Relaxed surfaces of SSeSc4O4 (P2/m)

Miller indices refer to the conventional cell with roughly a = 6.1 Å, b = 3.5 Å, c = 6.3 Å, beta = 90.1°. A slab's termination, or an adsorbate's site, needn't be the most stable one. Unless it was free, the lattice is the bulk crystal's, which may come from another functional.

A (201) slab (16 O, 4 S, 16 Sc and 4 Se atoms), relaxed in r2SCAN+rVV10:
40
Lattice="3.5446 0 0 0 14.0844 0 0 0 24.8394" pbc="T T F"
O 1.772 1.209 7.569
O 0 8.33 7.602
Se 1.772 4.403 7.951
S 0 11.448 8.098
Sc 0 2.095 8.161
Sc 1.772 9.213 8.17
Sc 0 6.474 8.525
Sc 1.772 13.462 8.498
O 0 0.279 9.205
O 1.772 7.337 9.2
O 0 2.699 10.187
O 1.772 9.729 10.187
Sc 1.772 3.624 10.861
Sc 0 10.619 10.868
S 0 5.67 11.036
Se 1.772 12.728 11.068
Sc 0 0.815 11.208
Sc 1.772 7.819 11.182
O 0 8.731 11.846
O 1.772 1.703 11.869
O 1.772 4.002 12.97
O 0 11.058 12.994
Sc 0 4.889 13.631
Sc 1.772 11.97 13.658
S 0 0.035 13.803
Se 1.772 7.061 13.771
Sc 1.772 2.08 13.978
Sc 0 9.17 13.971
O 0 3.005 14.653
O 1.772 10.059 14.652
O 0 5.425 15.634
O 1.772 12.452 15.64
Sc 1.772 6.327 16.341
Sc 0 13.315 16.315
Sc 0 3.609 16.679
S 0 8.341 16.741
Sc 1.772 10.576 16.669
Se 1.772 1.301 16.889
O 0 11.459 17.237
O 1.772 4.496 17.27

A (201) slab (24 O, 6 S, 24 Sc and 6 Se atoms), relaxed in r2SCAN+rVV10 with the first 20 atoms held:
60
Lattice="3.5446 0 0 0 14.0844 0 0 0 30.3722" pbc="T T F"
O 1.772 4.021 12.983
O 0 11.074 12.995
Sc 0 4.913 13.68
Sc 1.772 12.002 13.693
S 0 0 13.803
Se 1.772 7.042 13.803
Sc 1.772 2.082 13.912
Sc 0 9.171 13.926
O 0 3.01 14.611
O 1.772 10.063 14.623
O 1.772 12.401 15.749
O 0 5.37 15.761
Sc 0 13.293 16.446
Sc 1.772 6.298 16.46
Se 1.772 1.338 16.569
S 0 8.38 16.569
Sc 0 3.467 16.692
Sc 1.772 10.462 16.679
O 1.772 4.359 17.389
O 0 11.39 17.377
O 1.772 1.217 7.573
O 0 8.336 7.614
Se 1.772 4.412 7.956
S 0 11.451 8.103
Sc 0 2.104 8.164
Sc 1.772 9.219 8.183
Sc 0 6.479 8.532
Sc 1.772 13.465 8.497
O 0 0.283 9.201
O 1.772 7.34 9.208
O 0 2.708 10.189
O 1.772 9.732 10.2
Sc 1.772 3.64 10.866
Sc 0 10.629 10.877
S 0 5.678 11.049
Se 1.772 12.732 11.07
Sc 0 0.807 11.197
Sc 1.772 7.809 11.189
O 1.772 1.704 11.849
O 0 8.728 11.848
O 1.772 6.676 18.523
O 0 13.737 18.525
Sc 1.772 0.571 19.183
Sc 0 7.573 19.175
S 0 2.702 19.323
Se 1.772 9.732 19.302
Sc 1.772 4.74 19.506
Sc 0 11.835 19.496
O 0 5.672 20.184
O 1.772 12.732 20.172
O 1.772 1.04 21.164
O 0 8.097 21.171
Sc 0 1.901 21.84
Sc 1.772 8.999 21.875
Sc 0 6.276 22.208
Sc 1.772 13.245 22.189
S 0 11.013 22.269
Se 1.772 3.968 22.416
O 0 0.044 22.758
O 1.772 7.163 22.8
